Relaxed structures: Cmcm HfSi2(010) on P63/mmc Co(0001)

5 cells of HfSi2(010) on 12 of Co(0001), with [101] along [11-20]; the film is strained by −0.5% and −4.3% in the plane and +2.4% along its normal. The learned potential PET-MAD placed the film on the substrate, for up to three pairs of terminations. DFT then relaxed up to 6 Å on each side of the interface, with the rest of the substrate held and the rest of the film rigid, and the same atoms of each slab alone.

The interface (72 Co, 20 Hf and 40 Si atoms), relaxed in r2SCAN+rVV10:
132
Lattice="4.9325 0 0 -2.4663 12.815 0 0 0 38.4" pbc="T T F"
Co 0 1.424 7.059
Co 2.466 1.424 7.059
Co 1.233 3.56 7.059
Co 3.699 3.56 7.059
Co 0 5.696 7.059
Co 2.466 5.696 7.059
Co -1.233 7.831 7.059
Co 1.233 7.831 7.059
Co 0 9.967 7.059
Co 2.466 9.967 7.059
Co -1.233 12.103 7.059
Co 1.233 12.103 7.059
Co 1.233 0.712 9.061
Co 3.699 0.712 9.061
Co 0 2.848 9.061
Co 2.466 2.848 9.061
Co 1.233 4.984 9.061
Co 3.699 4.984 9.061
Co 0 7.12 9.061
Co 2.466 7.12 9.061
Co -1.233 9.255 9.061
Co 1.233 9.255 9.061
Co 0 11.391 9.061
Co 2.466 11.391 9.061
Co 0 1.424 11.062
Co 2.466 1.424 11.062
Co 1.233 3.56 11.062
Co 3.699 3.56 11.062
Co 0 5.696 11.062
Co 2.466 5.696 11.062
Co -1.233 7.831 11.062
Co 1.233 7.831 11.062
Co 0 9.967 11.062
Co 2.466 9.967 11.062
Co -1.233 12.103 11.062
Co 1.233 12.103 11.062
Co 1.227 0.712 13.044
Co -0.007 2.842 13.034
Co 1.23 4.967 13.037
Co -0.004 7.102 12.998
Co 2.46 7.105 13.02
Co -1.227 9.239 13.001
Co 1.243 9.247 13.005
Co -0.012 11.401 13.025
Co 2.461 11.391 13
Co 3.702 0.718 13.068
Co 2.455 2.855 13.081
Co 3.707 4.976 13.063
Co -1.264 7.816 15.024
Co 1.186 7.845 15.029
Co 0.003 9.982 14.991
Co 2.486 9.99 15.013
Co 2.436 1.429 15.091
Co 3.667 3.548 15.13
Co -0.002 5.734 15.115
Co 2.432 5.68 15.06
Co -1.292 12.133 15.092
Co 1.212 12.098 15.062
Co -0.003 1.472 15.162
Co 1.152 3.588 15.174
Co 2.382 7.151 16.938
Co -1.186 9.247 16.906
Co 1.27 9.288 16.907
Co 3.675 0.645 16.986
Co 2.353 2.82 17.045
Co 3.697 5.04 16.979
Co -0.079 11.358 16.956
Co 1.239 0.678 17.141
Co -0.081 7.198 17.134
Co 2.388 11.33 17.132
Co 1.265 5.026 17.17
Co -0.188 2.857 17.456
Si 3.343 6.591 18.948
Si 0.32 9.004 18.915
Si 2.781 9.511 18.916
Si 3.157 1.593 19.042
Si 3.153 4.085 19.026
Si 0.894 11.898 18.968
Si 0.866 6.534 19.059
Si -1.586 11.977 19.063
Si 0.689 1.618 19.184
Si 0.693 4.072 19.191
Hf 1.919 7.964 21.102
Hf -0.538 10.54 21.106
Hf 4.396 0.292 21.218
Hf 1.968 2.846 21.247
Hf -0.547 5.387 21.215
Si -0.546 7.974 21.946
Si 1.933 0.274 22.007
Si -0.507 2.837 22.023
Si 1.915 5.415 22.006
Si 1.934 10.526 21.954
Si 3.162 6.699 23.529
Si 0.696 9.248 23.504
Si -1.77 11.801 23.534
Si 3.167 1.559 23.566
Si 0.7 4.127 23.576
Hf 0.698 1.56 24.342
Hf 3.164 4.123 24.342
Hf 0.698 6.686 24.342
Hf -1.768 9.249 24.342
Hf 0.698 11.812 24.342
Si 1.931 0.277 26.468
Si 4.397 0.279 26.467
Si -0.535 2.84 26.468
Si 1.931 2.842 26.467
Si -0.535 5.405 26.467
Si 1.932 5.403 26.468
Si -0.535 7.966 26.468
Si 1.931 7.968 26.467
Si -0.535 10.531 26.467
Si 1.932 10.529 26.468
Hf 3.163 1.559 28.563
Hf 0.696 4.122 28.563
Hf 3.163 6.685 28.563
Hf 0.696 9.248 28.563
Hf -1.77 11.811 28.563
Si 0.697 1.559 29.463
Si 3.163 4.122 29.463
Si 0.697 6.685 29.463
Si -1.769 9.248 29.463
Si 0.697 11.811 29.463
Si 4.396 0.28 31.216
Si 1.93 2.843 31.216
Si -0.537 5.406 31.216
Si 1.93 7.969 31.216
Si -0.536 10.532 31.216
Hf 1.93 0.28 31.495
Hf -0.537 2.843 31.495
Hf 1.93 5.406 31.495
Hf -0.536 7.97 31.495
Hf 1.93 10.533 31.495

The strained slab of Cmcm HfSi2(010) alone (20 Hf and 40 Si atoms), relaxed in r2SCAN+rVV10:
60
Lattice="4.9325 0 0 -2.4663 12.815 0 0 0 25.6" pbc="T T F"
Si 0.66 1.566 6.542
Si 3.126 1.566 6.546
Si 0.66 4.129 6.546
Si 3.126 4.129 6.542
Si 0.66 6.692 6.542
Si 3.126 6.692 6.546
Si 0.66 9.255 6.546
Si 3.126 9.255 6.542
Si -1.806 11.818 6.546
Si 0.66 11.818 6.542
Hf 4.359 0.284 8.777
Hf 1.893 2.847 8.777
Hf -0.573 5.41 8.777
Hf 1.893 7.973 8.777
Hf -0.573 10.536 8.777
Si 1.893 0.284 9.468
Si 4.359 2.848 9.468
Si 1.893 5.41 9.468
Si -0.573 7.973 9.469
Si 1.893 10.537 9.468
Si 3.126 1.565 11.049
Si 0.659 4.128 11.049
Si 3.125 6.691 11.049
Si 0.659 9.255 11.049
Si -1.807 11.818 11.049
Hf 0.659 1.566 11.867
Hf 3.126 4.129 11.867
Hf 0.659 6.692 11.867
Hf 3.126 9.255 11.867
Hf 0.659 11.818 11.867
Si 1.893 0.282 13.992
Si 4.359 0.284 13.992
Si 1.893 2.847 13.992
Si 4.359 2.845 13.992
Si -0.574 5.41 13.992
Si 1.893 5.408 13.992
Si -0.573 7.971 13.992
Si 1.893 7.973 13.992
Si -0.574 10.536 13.992
Si 1.893 10.534 13.992
Hf 3.124 1.564 16.088
Hf 0.658 4.127 16.088
Hf 3.124 6.69 16.088
Hf 0.658 9.253 16.088
Hf -1.808 11.816 16.088
Si 0.658 1.565 16.987
Si 3.125 4.128 16.987
Si 0.658 6.691 16.987
Si 3.125 9.254 16.987
Si 0.658 11.817 16.987
Si 4.357 0.286 18.741
Si 1.891 2.849 18.741
Si -0.575 5.412 18.741
Si 1.891 7.975 18.741
Si -0.575 10.538 18.741
Hf 1.891 0.286 19.02
Hf 4.357 2.849 19.02
Hf 1.891 5.412 19.02
Hf -0.575 7.975 19.02
Hf 1.891 10.538 19.02

The interface (72 Co, 20 Hf and 40 Si atoms), relaxed in r2SCAN+rVV10:
132
Lattice="4.9325 0 0 -2.4663 12.815 0 0 0 38.4" pbc="T T F"
Co 0 1.424 6.68
Co 2.466 1.424 6.68
Co 1.233 3.56 6.68
Co 3.699 3.56 6.68
Co 0 5.696 6.68
Co 2.466 5.696 6.68
Co -1.233 7.831 6.68
Co 1.233 7.831 6.68
Co 0 9.967 6.68
Co 2.466 9.967 6.68
Co -1.233 12.103 6.68
Co 1.233 12.103 6.68
Co 1.233 0.712 8.681
Co 3.699 0.712 8.681
Co 0 2.848 8.681
Co 2.466 2.848 8.681
Co 1.233 4.984 8.681
Co 3.699 4.984 8.681
Co 0 7.12 8.681
Co 2.466 7.12 8.681
Co -1.233 9.255 8.681
Co 1.233 9.255 8.681
Co 0 11.391 8.681
Co 2.466 11.391 8.681
Co 0 1.424 10.682
Co 2.466 1.424 10.682
Co 1.233 3.56 10.682
Co 3.699 3.56 10.682
Co 0 5.696 10.682
Co 2.466 5.696 10.682
Co -1.233 7.831 10.682
Co 1.233 7.831 10.682
Co 0 9.967 10.682
Co 2.466 9.967 10.682
Co -1.233 12.103 10.682
Co 1.233 12.103 10.682
Co 1.244 4.974 12.635
Co 3.716 4.962 12.619
Co -0.002 7.102 12.604
Co 2.473 7.112 12.608
Co -1.219 9.257 12.629
Co 1.243 9.265 12.631
Co 1.247 0.714 12.693
Co 3.711 0.71 12.678
Co -0.005 2.837 12.661
Co 2.466 2.845 12.673
Co 0 11.397 12.674
Co 2.47 11.401 12.663
Co 2.518 5.676 14.609
Co 1.206 7.827 14.561
Co -1.23 7.855 14.622
Co 1.196 3.553 14.719
Co 0.009 5.698 14.659
Co 0.022 9.998 14.721
Co 2.518 9.982 14.662
Co 2.521 1.448 14.784
Co 0.035 1.452 14.785
Co 3.687 3.583 14.771
Co -1.251 12.135 14.793
Co 1.213 12.114 14.751
Co 2.405 7.122 16.448
Co 1.335 5.086 16.54
Co 1.341 9.154 16.519
Co -0.013 7.146 16.564
Co 3.837 0.634 16.746
Co 2.358 2.967 16.719
Co 3.8 5.087 16.738
Co -1.155 9.18 16.706
Co 2.385 11.263 16.691
Co 1.372 0.757 16.763
Co -0.103 2.885 16.803
Co -0.069 11.336 16.776
Si 3.352 7.08 18.417
Si 3.204 1.929 18.526
Si 0.597 4.413 18.501
Si 0.583 9.755 18.486
Si -1.727 12.246 18.533
Hf 0.829 7.082 19.327
Hf 0.725 1.935 19.448
Hf 3.093 4.484 19.4
Hf -1.849 9.683 19.399
Hf 0.729 12.238 19.447
Si 1.951 0.678 21.55
Si -0.535 3.237 21.527
Si -0.516 5.803 21.493
Si 1.946 5.808 21.52
Si -0.517 8.362 21.484
Si 1.944 8.363 21.527
Si -0.536 10.929 21.53
Si 1.934 10.933 21.544
Si 4.417 0.675 21.557
Si 1.935 3.238 21.552
Hf 3.175 1.958 23.676
Hf 0.709 4.521 23.676
Hf 3.175 7.084 23.676
Hf 0.709 9.647 23.676
Hf -1.758 12.21 23.676
Si 0.709 1.958 24.496
Si 3.175 4.521 24.496
Si 0.709 7.085 24.496
Si -1.758 9.648 24.496
Si 0.709 12.21 24.496
Si 4.41 0.674 26.051
Si 1.944 3.237 26.051
Si -0.523 5.8 26.051
Si 1.944 8.363 26.051
Si -0.523 10.926 26.051
Hf 1.944 0.675 26.872
Hf -0.522 3.238 26.872
Hf 1.944 5.801 26.872
Hf -0.522 8.364 26.872
Hf 1.944 10.927 26.872
Si 0.709 1.954 28.994
Si 3.178 1.956 28.996
Si 0.712 4.519 28.996
Si 3.175 4.517 28.994
Si 0.709 7.08 28.994
Si 3.178 7.082 28.996
Si -1.757 9.643 28.994
Si 0.712 9.645 28.996
Si -1.754 12.208 28.996
Si 0.709 12.206 28.994
Hf 4.407 0.671 31.088
Hf 1.941 3.234 31.088
Hf -0.526 5.798 31.088
Hf 1.941 8.361 31.088
Hf -0.526 10.924 31.088
Si 1.94 0.672 31.845
Si -0.526 3.235 31.845
Si 1.94 5.798 31.845
Si -0.526 8.361 31.845
Si 1.94 10.924 31.845

The strained slab of Cmcm HfSi2(010) alone (20 Hf and 40 Si atoms), relaxed in r2SCAN+rVV10:
60
Lattice="4.9325 0 0 -2.4663 12.815 0 0 0 26.88" pbc="T T F"
Si 3.199 1.966 6.848
Si 0.733 4.529 6.848
Si 3.199 7.092 6.848
Si 0.733 9.655 6.848
Si -1.733 12.218 6.848
Hf 0.733 1.966 7.596
Hf 3.199 4.529 7.596
Hf 0.733 7.092 7.596
Hf -1.733 9.655 7.596
Hf 0.733 12.218 7.596
Si 1.966 0.684 9.704
Si 4.432 0.684 9.71
Si -0.5 3.247 9.704
Si 1.966 3.247 9.71
Si -0.501 5.81 9.71
Si 1.966 5.81 9.704
Si -0.5 8.373 9.704
Si 1.966 8.373 9.71
Si -0.5 10.936 9.71
Si 1.966 10.936 9.704
Hf 3.199 1.965 11.838
Hf 0.733 4.528 11.838
Hf 3.199 7.091 11.838
Hf 0.733 9.655 11.838
Hf -1.734 12.217 11.838
Si 0.733 1.966 12.659
Si 3.199 4.529 12.659
Si 0.733 7.092 12.659
Si -1.734 9.655 12.659
Si 0.733 12.218 12.659
Si 4.434 0.681 14.213
Si 1.968 3.244 14.213
Si -0.499 5.808 14.213
Si 1.968 8.37 14.213
Si -0.499 10.934 14.213
Hf 1.968 0.682 15.035
Hf -0.498 3.245 15.035
Hf 1.968 5.808 15.035
Hf -0.498 8.371 15.035
Hf 1.968 10.934 15.035
Si 0.733 1.962 17.156
Si 3.203 1.964 17.158
Si 0.736 4.527 17.158
Si 3.199 4.525 17.156
Si 0.733 7.088 17.156
Si 3.203 7.09 17.158
Si -1.733 9.651 17.156
Si 0.736 9.653 17.158
Si -1.73 12.216 17.158
Si 0.733 12.214 17.156
Hf 4.431 0.679 19.251
Hf 1.965 3.242 19.251
Hf -0.501 5.805 19.251
Hf 1.965 8.368 19.251
Hf -0.501 10.931 19.251
Si 1.964 0.679 20.008
Si -0.502 3.243 20.008
Si 1.964 5.806 20.008
Si -0.502 8.368 20.008
Si 1.964 10.931 20.008

The interface (72 Co, 20 Hf and 40 Si atoms), relaxed in r2SCAN+rVV10:
132
Lattice="4.9325 0 0 -2.4663 12.815 0 0 0 38.4" pbc="T T F"
Co 0 1.424 6.741
Co 2.466 1.424 6.741
Co 1.233 3.56 6.741
Co 3.699 3.56 6.741
Co 0 5.696 6.741
Co 2.466 5.696 6.741
Co -1.233 7.831 6.741
Co 1.233 7.831 6.741
Co 0 9.967 6.741
Co 2.466 9.967 6.741
Co -1.233 12.103 6.741
Co 1.233 12.103 6.741
Co 1.233 0.712 8.743
Co 3.699 0.712 8.743
Co 0 2.848 8.743
Co 2.466 2.848 8.743
Co 1.233 4.984 8.743
Co 3.699 4.984 8.743
Co 0 7.12 8.743
Co 2.466 7.12 8.743
Co -1.233 9.255 8.743
Co 1.233 9.255 8.743
Co 0 11.391 8.743
Co 2.466 11.391 8.743
Co 0 1.424 10.744
Co 2.466 1.424 10.744
Co 1.233 3.56 10.744
Co 3.699 3.56 10.744
Co 0 5.696 10.744
Co 2.466 5.696 10.744
Co -1.233 7.831 10.744
Co 1.233 7.831 10.744
Co 0 9.967 10.744
Co 2.466 9.967 10.744
Co -1.233 12.103 10.744
Co 1.233 12.103 10.744
Co 1.235 0.696 12.649
Co 3.702 0.714 12.727
Co 0.011 2.848 12.711
Co 2.46 2.847 12.708
Co 1.237 4.985 12.7
Co 3.703 4.981 12.724
Co 0.003 7.119 12.726
Co 2.471 7.118 12.726
Co -1.231 9.24 12.699
Co 1.237 9.257 12.734
Co -0.005 11.379 12.708
Co 2.479 11.379 12.711
Co 0.056 1.423 14.715
Co 2.421 1.422 14.708
Co 3.697 3.534 14.723
Co 1.239 12.053 14.687
Co 1.233 3.635 14.784
Co 0.005 5.712 14.783
Co 2.472 5.711 14.79
Co -1.227 7.849 14.826
Co 1.24 7.841 14.79
Co -0.039 9.972 14.787
Co 2.509 9.97 14.793
Co -1.226 12.159 14.767
Co 3.704 0.699 16.501
Co 0.019 2.778 16.674
Co 2.443 2.769 16.668
Co 3.717 4.934 16.654
Co 1.229 9.305 16.668
Co -0.006 11.467 16.686
Co 2.5 11.471 16.686
Co 0.024 7.111 16.754
Co 2.46 7.112 16.758
Co 1.247 4.995 16.896
Co -1.233 9.193 17.033
Co 1.239 0.739 17.332
Si 3.687 3.406 18.503
Si 1.253 10.856 18.521
Hf 3.7 0.721 19.009
Hf 1.229 3.221 19.137
Hf 3.71 5.979 19.051
Hf 1.233 8.297 19.079
Hf -1.221 11.038 19.149
Si 1.235 0.724 19.925
Si 1.247 5.771 19.871
Si -1.234 8.494 19.883
Si 2.623 2.119 21.166
Si -0.157 4.441 21.158
Si 0.166 9.82 21.173
Si 2.313 12.143 21.17
Si 2.472 7.13 21.359
Hf 0.076 1.945 22.177
Hf 2.384 4.583 22.183
Hf 0.005 7.128 22.155
Hf 2.558 9.676 22.186
Hf -0.068 12.319 22.178
Si 1.238 0.721 24.299
Si 3.704 0.723 24.298
Si 1.238 3.286 24.298
Si 3.704 3.284 24.299
Si 1.238 5.847 24.299
Si 3.704 5.849 24.298
Si -1.228 8.41 24.299
Si 1.237 8.412 24.298
Si -1.229 10.975 24.298
Si 1.238 10.973 24.299
Hf 2.468 2.006 26.424
Hf 0.002 4.569 26.424
Hf 2.468 7.132 26.424
Hf 0.002 9.695 26.424
Hf 2.468 12.258 26.424
Si 0.002 2.007 27.245
Si 2.468 4.57 27.245
Si 0.002 7.133 27.245
Si 2.468 9.696 27.245
Si 0.002 12.259 27.245
Si 3.704 0.722 28.805
Si 1.238 3.285 28.805
Si 3.704 5.848 28.805
Si 1.238 8.411 28.805
Si -1.228 10.974 28.805
Hf 1.24 0.72 29.544
Hf 3.706 3.283 29.544
Hf 1.24 5.846 29.544
Hf -1.226 8.409 29.544
Hf 1.24 10.972 29.544
Si 0.008 2.008 31.718
Si 2.477 1.998 31.724
Si 0.011 4.561 31.724
Si 2.474 4.571 31.718
Si 0.008 7.134 31.718
Si 2.477 7.125 31.724
Si 0.011 9.688 31.724
Si 2.474 9.697 31.718
Si 0.008 12.26 31.718
Si 2.477 12.251 31.724

The strained slab of Cmcm HfSi2(010) alone (20 Hf and 40 Si atoms), relaxed in r2SCAN+rVV10:
60
Lattice="4.9325 0 0 -2.4663 12.815 0 0 0 26.88" pbc="T T F"
Si 3.674 3.264 6.669
Si 1.284 10.998 6.67
Hf 3.712 0.724 7.561
Hf 1.21 3.269 7.62
Hf -1.186 10.993 7.62
Hf 3.654 5.737 7.67
Hf 1.303 8.525 7.67
Si 1.201 5.85 8.332
Si -1.176 8.413 8.331
Si 1.246 0.724 8.413
Si 2.632 2.14 9.644
Si 2.326 12.122 9.644
Si -0.141 4.439 9.676
Si 0.166 9.824 9.676
Si 2.479 7.131 9.83
Hf 0.093 1.935 10.688
Hf 2.385 4.591 10.696
Hf 0.013 7.131 10.665
Hf 2.573 9.671 10.696
Hf -0.068 12.328 10.688
Si 1.246 0.722 12.805
Si 3.712 0.725 12.804
Si 1.246 3.288 12.804
Si 3.712 3.285 12.805
Si 1.246 5.848 12.805
Si 3.712 5.851 12.804
Si -1.22 8.412 12.805
Si 1.246 8.414 12.804
Si -1.22 10.976 12.804
Si 1.246 10.975 12.805
Hf 2.477 2.007 14.931
Hf 0.01 4.571 14.931
Hf 2.477 7.134 14.931
Hf 0.01 9.697 14.931
Hf 2.477 12.26 14.931
Si 0.01 2.008 15.751
Si 2.477 4.571 15.751
Si 0.01 7.134 15.751
Si 2.477 9.697 15.751
Si 0.01 12.26 15.751
Si 3.712 0.723 17.311
Si 1.246 3.286 17.311
Si 3.712 5.849 17.311
Si 1.246 8.412 17.311
Si -1.22 10.975 17.311
Hf 1.248 0.721 18.05
Hf 3.714 3.284 18.05
Hf 1.248 5.847 18.05
Hf -1.218 8.41 18.05
Hf 1.248 10.973 18.05
Si 0.017 2.009 20.224
Si 2.486 2 20.23
Si 0.02 4.562 20.23
Si 2.483 4.572 20.224
Si 0.017 7.135 20.224
Si 2.486 7.126 20.23
Si 0.02 9.689 20.23
Si 2.483 9.698 20.224
Si 0.017 12.261 20.224
Si 2.486 12.252 20.23
